Relaxed crystal structures

Cs2MgVCl6 (P-3m1), relaxed in r2SCAN+U:
{"group": "P-3m1", "cell": {"a": 7.296, "c": 6.167}, "sites": [["Cs", "2d", "1/3", "2/3", 0.2565], ["Mg", "1a", 0, 0, 0], ["V", "1b", 0, 0, 0.5], ["Cl", "6i", 0.156, 0.844, 0.7499]]}

VCl3 (P-1), relaxed in r2SCAN+U:
{"group": "P-1", "cell": {"a": 6.105, "b": 6.105, "c": 6.984, "alpha": 90.12, "beta": 115.88, "gamma": 118.9}, "sites": [["V", "2i", 0.1713, 0.3288, 0.0002], ["Cl", "2i", 0.0086, 0.4342, 0.2229], ["Cl", "2i", 0.2908, 0.0781, 0.2263], ["Cl", "2i", 0.3455, 0.2849, 0.7736]]}

VCl3 (Fddd), relaxed in r2SCAN+U:
{"group": "Fddd", "origin": 2, "cell": {"a": 7.279, "b": 10.011, "c": 21.25}, "sites": [["V", "16g", 0.125, 0.125, 0.7081], ["Cl", "16e", 0.8464, 0.125, 0.125], ["Cl", "32h", 0.1223, 0.3617, 0.7165]]}

VBrCl2 (C2/c), relaxed in r2SCAN+U:
{"group": "C2/c", "cell": {"a": 7.34, "b": 10.001, "c": 11.595, "beta": 107.03}, "sites": [["V", "8f", 0.0874, 0.127, 0.4174], ["Br", "8f", 0.2356, 0.1223, 0.2503], ["Cl", "8f", 0.0839, 0.1121, 0.9332], ["Cl", "8f", 0.0954, 0.3602, 0.4356]]}

CrVCl4 (C2/c), relaxed in r2SCAN+U:
{"group": "C2/c", "cell": {"a": 9.985, "b": 10.161, "c": 7.259, "beta": 130.99}, "sites": [["V", "4a", 0, 0, 0], ["Cr", "4d", 0.25, 0.25, 0.5], ["Cl", "8f", 0.2304, 0.0104, 0.4591], ["Cl", "8f", 0.9838, 0.2443, 0.9884]]}

V2Cl5F (Fdd2), relaxed in r2SCAN+U:
{"group": "Fdd2", "cell": {"a": 10.324, "b": 19.861, "c": 7.186}, "sites": [["V", "16b", 0.0025, 0.084, 0], ["F", "8a", 0, 0, 0.1446], ["Cl", "8a", 0, 0, 0.7579], ["Cl", "16b", 0.2383, 0.0852, 0.0137], ["Cl", "16b", 0.7666, 0.0934, 0.0037]]}

Na3VCl6 (P21/c), relaxed in r2SCAN+U:
{"group": "P2_1/n", "cell": {"a": 6.602, "b": 7.041, "c": 9.702, "beta": 89.99}, "sites": [["V", "2a", 0, 0, 0], ["Na", "2d", 0, 0, 0.5], ["Na", "4e", 0.5323, 0.913, 0.2481], ["Cl", "4e", 0.1332, 0.0473, 0.2285], ["Cl", "4e", 0.7037, 0.1757, 0.0632], ["Cl", "4e", 0.1609, 0.2905, 0.93]]}
